Relaxed structures from a DFT study of CCHCH2CH(O)CHC adsorbed on W(110)

They can include metastable forms and reference structures, such as a clean host or a free molecule. Learned potentials proposed many of the starting structures, and made any amorphous part.

A slab (C6H5OW64), relaxed in rev-vdW-DF2 with the first 32 atoms held:
76
Lattice="10.9878 0 0 -3.6626 10.3594 0 0 0 25" pbc="T T F"
W 0 0 6
W 2.747 0 6
W 5.494 0 6
W 8.241 0 6
W -0.916 2.59 6
W 1.831 2.59 6
W 4.578 2.59 6
W 7.325 2.59 6
W -1.831 5.18 6
W 0.916 5.18 6
W 3.663 5.18 6
W 6.41 5.18 6
W -2.747 7.769 6
W 0 7.769 6
W 2.747 7.769 6
W 5.494 7.769 6
W 0.916 1.295 8.243
W 3.663 1.295 8.243
W 6.41 1.295 8.243
W 9.156 1.295 8.243
W 0 3.885 8.243
W 2.747 3.885 8.243
W 5.494 3.885 8.243
W 8.241 3.885 8.243
W -0.916 6.475 8.243
W 1.831 6.475 8.243
W 4.578 6.475 8.243
W 7.325 6.475 8.243
W -1.831 9.064 8.243
W 0.916 9.064 8.243
W 3.663 9.064 8.243
W 6.41 9.064 8.243
W 5.489 0.005 10.485
W 8.235 0.007 10.482
W -0.91 2.589 10.5
W 1.829 2.555 10.464
W 4.59 2.603 10.483
W 7.32 2.601 10.493
W -1.822 5.178 10.488
W 0.93 5.164 10.524
W 3.673 5.198 10.474
W 6.406 5.184 10.508
W 8.24 7.746 10.47
W -0.002 7.764 10.504
W 2.747 7.776 10.494
W 5.514 7.784 10.467
W -0.924 10.346 10.492
W 7.321 10.333 10.468
W 9.148 1.286 12.643
W 3.64 9.084 12.647
W 6.423 9.072 12.621
W 3.744 1.247 12.717
W 0.876 1.303 12.679
W 6.418 1.298 12.671
W 2.81 3.849 12.654
W 5.514 3.839 12.715
W -0.053 3.918 12.701
W 8.252 3.891 12.66
W -0.879 6.48 12.668
W 4.612 6.511 12.655
W 7.349 6.492 12.653
W 0.951 9.03 12.673
W 1.837 6.489 12.777
W -1.811 9.108 12.759
O 1.359 2.903 14.028
C 3.234 5.574 14
C 2.274 0.268 14.059
C 3.709 4.377 14.657
C 2.893 1.259 14.88
H 4.816 4.331 14.868
C 2.077 2.485 15.27
H 3.615 0.961 15.654
C 2.888 3.68 15.759
H 1.276 2.226 15.988
H 2.198 4.426 16.188
H 3.549 3.336 16.571

A slab (C6H5OW64), relaxed in rev-vdW-DF2 with the first 32 atoms held:
76
Lattice="10.9878 0 0 -3.6626 10.3594 0 0 0 25" pbc="T T F"
W 0 0 6
W 2.747 0 6
W 5.494 0 6
W 8.241 0 6
W -0.916 2.59 6
W 1.831 2.59 6
W 4.578 2.59 6
W 7.325 2.59 6
W -1.831 5.18 6
W 0.916 5.18 6
W 3.663 5.18 6
W 6.41 5.18 6
W -2.747 7.769 6
W 0 7.769 6
W 2.747 7.769 6
W 5.494 7.769 6
W 0.916 1.295 8.243
W 3.663 1.295 8.243
W 6.41 1.295 8.243
W 9.156 1.295 8.243
W 0 3.885 8.243
W 2.747 3.885 8.243
W 5.494 3.885 8.243
W 8.241 3.885 8.243
W -0.916 6.475 8.243
W 1.831 6.475 8.243
W 4.578 6.475 8.243
W 7.325 6.475 8.243
W -1.831 9.064 8.243
W 0.916 9.064 8.243
W 3.663 9.064 8.243
W 6.41 9.064 8.243
W 8.215 0.02 10.502
W 1.837 2.583 10.501
W 4.591 2.599 10.526
W 7.322 2.604 10.483
W 10.069 2.594 10.512
W -1.801 5.198 10.46
W 0.939 5.163 10.501
W 3.686 5.176 10.486
W 6.443 5.187 10.482
W -2.748 7.773 10.493
W 0.003 7.765 10.485
W 2.745 7.768 10.476
W 5.488 7.777 10.489
W -0.943 10.348 10.482
W 1.812 10.34 10.459
W 7.287 10.354 10.462
W -0.915 6.447 12.64
W 4.585 6.517 12.615
W 7.323 6.479 12.635
W 0.917 9.044 12.64
W -1.841 9.056 12.634
W 6.405 9.113 12.643
W 3.699 1.194 12.692
W 6.376 1.244 12.748
W 0.894 1.286 12.694
W 9.142 1.319 12.701
W -0.005 3.906 12.683
W 5.547 3.908 12.745
W 8.248 3.894 12.729
W 1.847 6.475 12.654
W 3.656 9.068 12.658
W 2.794 3.938 12.762
C 2.197 2.227 13.974
C 7.293 2.73 14.065
O 4.242 3.92 14.353
C 3.232 1.83 14.873
C 6.6 1.901 14.986
C 4.154 2.9 15.391
H 3.079 0.971 15.539
H 7.194 1.123 15.483
C 5.518 2.451 15.918
H 3.649 3.419 16.233
H 5.957 3.308 16.462
H 5.299 1.684 16.678

A slab (C6H5OW64), relaxed in rev-vdW-DF2 with the first 32 atoms held:
76
Lattice="10.9878 0 0 -3.6626 10.3594 0 0 0 25" pbc="T T F"
W 0 0 6
W 2.747 0 6
W 5.494 0 6
W 8.241 0 6
W -0.916 2.59 6
W 1.831 2.59 6
W 4.578 2.59 6
W 7.325 2.59 6
W -1.831 5.18 6
W 0.916 5.18 6
W 3.663 5.18 6
W 6.41 5.18 6
W -2.747 7.769 6
W 0 7.769 6
W 2.747 7.769 6
W 5.494 7.769 6
W 0.916 1.295 8.243
W 3.663 1.295 8.243
W 6.41 1.295 8.243
W 9.156 1.295 8.243
W 0 3.885 8.243
W 2.747 3.885 8.243
W 5.494 3.885 8.243
W 8.241 3.885 8.243
W -0.916 6.475 8.243
W 1.831 6.475 8.243
W 4.578 6.475 8.243
W 7.325 6.475 8.243
W -1.831 9.064 8.243
W 0.916 9.064 8.243
W 3.663 9.064 8.243
W 6.41 9.064 8.243
W 8.243 0.034 10.464
W 10.983 0.001 10.499
W -0.911 2.616 10.468
W 1.838 2.583 10.482
W 4.583 2.584 10.486
W 7.334 2.603 10.493
W -1.83 5.203 10.47
W 0.896 5.165 10.467
W 3.663 5.173 10.494
W 6.412 5.185 10.503
W 0.004 7.765 10.508
W 2.737 7.751 10.474
W 5.48 7.785 10.524
W 8.231 7.771 10.488
W -0.91 10.349 10.493
W 1.819 10.346 10.484
W 0.925 1.304 12.643
W -0.013 3.877 12.621
W 2.77 3.865 12.647
W 3.654 1.292 12.671
W 6.329 1.343 12.718
W 9.197 1.287 12.678
W 5.458 3.919 12.673
W 1.798 6.439 12.656
W -0.939 6.457 12.653
W 7.288 6.469 12.667
W 6.464 9.03 12.701
W -1.842 9.058 12.661
W 0.896 9.11 12.715
W 3.601 9.101 12.655
W 8.221 3.84 12.76
W 4.572 6.46 12.777
C 3.173 7.376 14
O 5.053 10.046 14.027
C 7.801 2.321 14.059
C 2.705 8.574 14.661
C 7.182 1.33 14.882
H 1.598 8.625 14.871
C 8 0.105 15.271
H 6.461 1.628 15.657
C 3.531 9.267 15.761
H 8.802 0.367 15.987
H 4.223 8.522 16.186
H 2.873 9.61 16.576

A slab (C6H5OW64), relaxed in rev-vdW-DF2 with the first 32 atoms held:
76
Lattice="10.9878 0 0 -3.6626 10.3594 0 0 0 25" pbc="T T F"
W 0 0 6
W 2.747 0 6
W 5.494 0 6
W 8.241 0 6
W -0.916 2.59 6
W 1.831 2.59 6
W 4.578 2.59 6
W 7.325 2.59 6
W -1.831 5.18 6
W 0.916 5.18 6
W 3.663 5.18 6
W 6.41 5.18 6
W -2.747 7.769 6
W 0 7.769 6
W 2.747 7.769 6
W 5.494 7.769 6
W 0.916 1.295 8.243
W 3.663 1.295 8.243
W 6.41 1.295 8.243
W 9.156 1.295 8.243
W 0 3.885 8.243
W 2.747 3.885 8.243
W 5.494 3.885 8.243
W 8.241 3.885 8.243
W -0.916 6.475 8.243
W 1.831 6.475 8.243
W 4.578 6.475 8.243
W 7.325 6.475 8.243
W -1.831 9.064 8.243
W 0.916 9.064 8.243
W 3.663 9.064 8.243
W 6.41 9.064 8.243
W 5.483 7.731 10.441
W 2.725 0.016 10.504
W 10.975 0.009 10.5
W -0.914 2.6 10.532
W 1.831 2.615 10.479
W 4.593 2.576 10.49
W 7.335 2.569 10.48
W -1.808 5.199 10.465
W 0.917 5.202 10.481
W 3.673 5.17 10.493
W 6.432 5.161 10.495
W -0.017 7.789 10.498
W 2.741 7.766 10.491
W 8.23 7.778 10.497
W 1.809 10.342 10.46
W 4.563 10.338 10.489
W 2.8 3.902 12.617
W -0.919 6.503 12.637
W 1.828 6.484 12.64
W 4.6 6.466 12.638
W 3.656 9.048 12.625
W 0.897 9.097 12.644
W 3.68 1.32 12.659
W 6.414 1.303 12.729
W 0.972 1.367 12.743
W -0.035 3.934 12.735
W 5.485 3.889 12.679
W 8.267 3.914 12.716
W 7.339 6.471 12.662
W 6.386 8.998 12.664
W -1.832 9.102 12.709
W 9.105 1.221 12.76
C 10.679 0.132 13.954
C 7.59 2.324 14.071
O 0.367 2.706 14.344
C 9.934 0.882 14.905
C 8.107 3.311 14.956
C -0.529 2.2 15.39
H 7.371 3.955 15.46
H 9.207 0.391 15.565
C 9.36 3.173 15.819
H -1.183 4.169 15.984
H 0.141 2.057 16.262
H 9.035 2.821 16.819

A slab (C6H5OW64), relaxed in rev-vdW-DF2 with the first 32 atoms held:
76
Lattice="10.9878 0 0 -3.6626 10.3594 0 0 0 25" pbc="T T F"
W 0 0 6
W 2.747 0 6
W 5.494 0 6
W 8.241 0 6
W -0.916 2.59 6
W 1.831 2.59 6
W 4.578 2.59 6
W 7.325 2.59 6
W -1.831 5.18 6
W 0.916 5.18 6
W 3.663 5.18 6
W 6.41 5.18 6
W -2.747 7.769 6
W 0 7.769 6
W 2.747 7.769 6
W 5.494 7.769 6
W 0.916 1.295 8.243
W 3.663 1.295 8.243
W 6.41 1.295 8.243
W 9.156 1.295 8.243
W 0 3.885 8.243
W 2.747 3.885 8.243
W 5.494 3.885 8.243
W 8.241 3.885 8.243
W -0.916 6.475 8.243
W 1.831 6.475 8.243
W 4.578 6.475 8.243
W 7.325 6.475 8.243
W -1.831 9.064 8.243
W 0.916 9.064 8.243
W 3.663 9.064 8.243
W 6.41 9.064 8.243
W -0.002 0.006 10.501
W 5.535 0.02 10.463
W 8.244 0.014 10.496
W -0.9 2.606 10.47
W 1.827 2.588 10.476
W 4.587 2.583 10.503
W 7.345 2.598 10.488
W 0.905 5.185 10.509
W 3.66 5.175 10.486
W 6.405 5.181 10.487
W 9.152 5.165 10.478
W 2.747 7.747 10.458
W -0.019 7.755 10.477
W 5.487 7.774 10.489
W 8.237 7.766 10.497
W -0.898 10.352 10.514
W 5.502 3.889 12.647
W 8.236 3.881 12.636
W 7.32 6.502 12.649
W 1.006 8.991 12.602
W 0.914 1.272 12.663
W 3.589 1.337 12.675
W 9.129 1.274 12.739
W -0.014 3.873 12.656
W 2.745 3.862 12.655
W 1.895 6.445 12.659
W -0.894 6.489 12.722
W 4.595 6.46 12.673
W 3.718 8.988 12.725
W 6.448 9.058 12.673
W 6.389 1.296 12.751
W -1.854 9.073 12.76
O 4.851 0.381 14.034
C -0.481 8.201 14.04
C 7.865 0.309 14.06
C 0.739 8.454 14.764
C 3.782 9.684 14.995
H 1.267 7.629 15.263
C 1.157 9.839 15.252
H 4.567 9.128 15.524
C 2.544 9.887 15.882
H 0.407 10.31 15.913
H 6.311 0.507 16.385
H 2.551 9.126 16.679
